Relaxed surfaces of V5Se4 (I4/m)

Miller indices refer to the conventional cell with roughly a = 9.2 Å, c = 3.3 Å. A slab's termination, or an adsorbate's site, needn't be the most stable one. Unless it was free, the lattice is the bulk crystal's, which may come from another functional.

A (110) slab (8 Se and 10 V atoms), relaxed in PBEsol:
18
Lattice="3.2632 0 0 1.6316 6.5002 0 0 0 25.4737" pbc="T T F"
Se 1.632 5.173 7.226
V 1.632 0.47 7.763
Se 3.263 2.287 7.973
V 3.263 4.461 9.033
V 1.632 6.472 9.515
V 1.632 2.062 9.894
Se 1.632 4.301 10.908
V 3.263 6.05 11.591
Se 3.263 1.43 11.653
Se 3.263 5.07 13.821
V 3.263 0.45 13.882
Se 1.632 2.199 14.565
V 1.632 4.439 15.579
V 1.632 0.028 15.959
V 3.263 2.039 16.441
Se 3.263 4.213 17.501
V 1.632 6.03 17.71
Se 1.632 1.327 18.247

A (100) slab (12 Se and 15 V atoms), relaxed in PBEsol:
27
Lattice="3.2632 0 0 0 9.1927 0 0 0 28.8697" pbc="T T F"
Se 0 0.75 6.898
V 1.632 8.515 8.189
V 1.632 1.46 8.684
Se 0 6.776 9.168
V 0 0.004 9.972
Se 0 2.557 10.313
V 1.632 7.429 10.96
V 1.632 1.162 11.627
Se 1.632 5.171 11.84
Se 0 8.648 12.462
V 0 3.502 12.645
V 0 6.359 13.316
Se 1.632 2.074 13.88
V 1.632 4.596 14.435
Se 1.632 7.119 14.989
V 0 2.833 15.554
V 0 5.691 16.225
Se 0 0.545 16.407
Se 1.632 4.022 17.029
V 1.632 8.03 17.242
V 1.632 1.763 17.91
Se 0 6.636 18.557
V 0 9.189 18.898
Se 0 2.417 19.702
V 1.632 7.733 20.186
V 1.632 0.678 20.681
Se 0 8.442 21.971

A (310) slab (16 Se and 20 V atoms), relaxed in PBEsol:
36
Lattice="3.2632 0 0 1.6316 14.535 0 0 0 27.7798" pbc="T T F"
Se 1.632 7.529 6.965
V 3.263 5.756 7.723
Se 1.632 3.811 8.076
V 3.263 7.61 8.88
V 1.632 5.817 9.643
Se 3.263 1.413 9.99
V 3.263 3.837 9.985
V 3.263 14.265 10.696
Se 1.632 8.122 10.769
Se 1.632 12.372 11.036
V 3.263 6.394 11.588
Se 1.632 4.49 11.813
V 1.632 1.992 11.857
V 1.632 14.515 12.509
Se 3.263 10.083 13.047
V 3.263 12.503 12.951
V 1.632 8.221 13.257
Se 3.263 2.22 13.726
Se 3.263 6.501 14.053
V 1.632 0.5 14.523
Se 1.632 13.173 14.733
V 1.632 10.753 14.828
V 3.263 8.741 15.271
V 1.632 6.729 15.923
Se 1.632 4.231 15.967
V 3.263 2.327 16.191
Se 3.263 10.884 16.743
Se 1.632 0.599 17.011
V 1.632 8.991 17.084
V 3.263 4.884 17.794
Se 3.263 7.308 17.79
V 1.632 2.904 18.137
V 3.263 1.111 18.899
Se 1.632 4.91 19.704
V 3.263 2.965 20.057
Se 1.632 1.192 20.815

A (210) slab (20 Se and 25 V atoms), relaxed in PBEsol:
45
Lattice="3.2632 0 0 0 20.5555 0 0 0 26.9659" pbc="T T F"
Se 1.632 0.111 7.141
Se 1.632 16.821 7.65
V 0 18.792 7.61
V 0 20.441 9.043
Se 0 14.15 9.126
V 0 16.548 9.543
V 1.632 18.549 9.519
Se 0 10.456 9.647
V 1.632 12.392 9.622
Se 1.632 0.094 10.989
V 1.632 14.396 11.077
Se 1.632 7.839 11.212
V 0 12.312 11.45
Se 1.632 16.89 11.453
V 0 18.814 11.528
V 1.632 10.235 11.552
V 0 6.073 11.658
Se 1.632 4.165 11.872
Se 0 14.345 12.981
V 0 8.19 13.14
Se 0 10.654 13.405
V 1.632 6.167 13.483
V 1.632 12.532 13.509
V 1.632 20.357 13.457
Se 0 1.679 13.561
V 0 4.144 13.826
Se 0 18.543 13.985
Se 1.632 8.168 15.093
V 0 6.26 15.308
V 1.632 2.099 15.414
V 0 14.075 15.438
V 0 0.022 15.516
Se 1.632 15.999 15.513
Se 1.632 4.495 15.754
V 1.632 18.493 15.889
Se 1.632 12.239 15.977
Se 0 1.878 17.319
V 1.632 20.497 17.344
V 1.632 14.34 17.446
V 0 16.341 17.423
Se 0 18.739 17.84
V 0 12.448 17.923
Se 1.632 16.067 19.316
V 0 14.096 19.356
Se 1.632 12.222 19.825
